Relaxed crystal structures

GaAlGe2Se2 (R3m), relaxed in r2SCAN+rVV10:
{"group": "R3m", "cell": {"a": 3.863, "c": 33.611}, "sites": [["Ge", "3a", 0, 0, 0.3202], ["Ge", "3a", 0, 0, 0.6798], ["Al", "3a", 0, 0, 0.2474], ["Ga", "3a", 0, 0, 0.7517], ["Se", "3a", 0, 0, 0.1179], ["Se", "3a", 0, 0, 0.8825]]}

InAlGe2Se2 (R3m), relaxed in r2SCAN+rVV10:
{"group": "R3m", "cell": {"a": 3.935, "c": 34.434}, "sites": [["Ge", "3a", 0, 0, 0.3212], ["Ge", "3a", 0, 0, 0.6795], ["Al", "3a", 0, 0, 0.25], ["In", "3a", 0, 0, 0.7552], ["Se", "3a", 0, 0, 0.1268], ["Se", "3a", 0, 0, 0.8871]]}

GaAlGe2TeSe (R3m), relaxed in r2SCAN+rVV10:
{"group": "R3m", "cell": {"a": 3.957, "c": 34.432}, "sites": [["Ge", "3a", 0, 0, 0.3212], ["Ge", "3a", 0, 0, 0.679], ["Al", "3a", 0, 0, 0.2501], ["Ga", "3a", 0, 0, 0.7493], ["Te", "3a", 0, 0, 0.1204], ["Se", "3a", 0, 0, 0.8872]]}

GaAlSi2Se2 (R-3m), relaxed in r2SCAN+rVV10:
{"group": "R-3m", "cell": {"a": 3.802, "c": 67.007}, "sites": [["Si", "6c", 0, 0, 0.3394], ["Al", "6c", 0, 0, 0.3756], ["Se", "6c", 0, 0, 0.0587], ["Si", "6c", 0, 0, 0.1608], ["Ga", "6c", 0, 0, 0.1251], ["Se", "6c", 0, 0, 0.4416]]}

GaAlGeSiSe2 (R-3m), relaxed in r2SCAN+rVV10:
{"group": "R-3m", "cell": {"a": 3.83, "c": 67.124}, "sites": [["Ge", "6c", 0, 0, 0.3401], ["Al", "6c", 0, 0, 0.3765], ["Se", "6c", 0, 0, 0.0594], ["Si", "6c", 0, 0, 0.1609], ["Ga", "6c", 0, 0, 0.1253], ["Se", "6c", 0, 0, 0.442]]}

Ga2Al2Ge3SiSe4 (R3m), relaxed in r2SCAN+rVV10:
{"group": "R3m", "cell": {"a": 3.847, "c": 67.201}, "sites": [["Ge", "3a", 0, 0, 0.3397], ["Al", "3a", 0, 0, 0.3761], ["Se", "3a", 0, 0, 0.0588], ["Si", "3a", 0, 0, 0.6605], ["Al", "3a", 0, 0, 0.6245], ["Se", "3a", 0, 0, 0.9418], ["Ge", "3a", 0, 0, 0.1604], ["Ge", "3a", 0, 0, 0.8402], ["Ga", "3a", 0, 0, 0.1244], ["Ga", "3a", 0, 0, 0.8762], ["Se", "3a", 0, 0, 0.4413], ["Se", "3a", 0, 0, 0.5593]]}

Ga2Al2Ge4TeSe3 (R3m), relaxed in r2SCAN:
{"group": "R3m", "cell": {"a": 3.926, "c": 69.774}, "sites": [["Ge", "3a", 0, 0, 0.3396], ["Al", "3a", 0, 0, 0.3747], ["Se", "3a", 0, 0, 0.0562], ["Ge", "3a", 0, 0, 0.6604], ["Al", "3a", 0, 0, 0.6254], ["Se", "3a", 0, 0, 0.9437], ["Ge", "3a", 0, 0, 0.1575], ["Ge", "3a", 0, 0, 0.8363], ["Ga", "3a", 0, 0, 0.1226], ["Ga", "3a", 0, 0, 0.8711], ["Se", "3a", 0, 0, 0.4405], ["Te", "3a", 0, 0, 0.5567]]}

Ga2Al2Ge4TeSe3 (R3m), relaxed in r2SCAN+rVV10:
{"group": "R3m", "cell": {"a": 3.911, "c": 68.034}, "sites": [["Ge", "3a", 0, 0, 0.3397], ["Al", "3a", 0, 0, 0.3756], ["Se", "3a", 0, 0, 0.0576], ["Ge", "3a", 0, 0, 0.6602], ["Al", "3a", 0, 0, 0.6243], ["Se", "3a", 0, 0, 0.9422], ["Ge", "3a", 0, 0, 0.1573], ["Ge", "3a", 0, 0, 0.8365], ["Ga", "3a", 0, 0, 0.1217], ["Ga", "3a", 0, 0, 0.872], ["Se", "3a", 0, 0, 0.4392], ["Te", "3a", 0, 0, 0.5581]]}

Ga2Al2Ge4TeSe3 (P2/m), relaxed in r2SCAN+rVV10:
{"group": "P2/m", "cell": {"a": 6.764, "b": 3.911, "c": 22.91, "beta": 95.67}, "sites": [["Ge", "2m", 0.3394, 0, 0.0191], ["Ge", "2n", 0.84, 0.5, 0.0193], ["Al", "2m", 0.3748, 0, 0.1262], ["Al", "2n", 0.8758, 0.5, 0.1265], ["Se", "2m", 0.057, 0, 0.1726], ["Se", "2n", 0.5574, 0.5, 0.1719], ["Te", "2m", 0.4419, 0, 0.3182], ["Se", "2n", 0.9411, 0.5, 0.3266], ["Ga", "2m", 0.1177, 0, 0.3742], ["Ga", "2n", 0.6339, 0.5, 0.376], ["Ge", "2m", 0.1588, 0, 0.4803], ["Ge", "2n", 0.6622, 0.5, 0.4823]]}
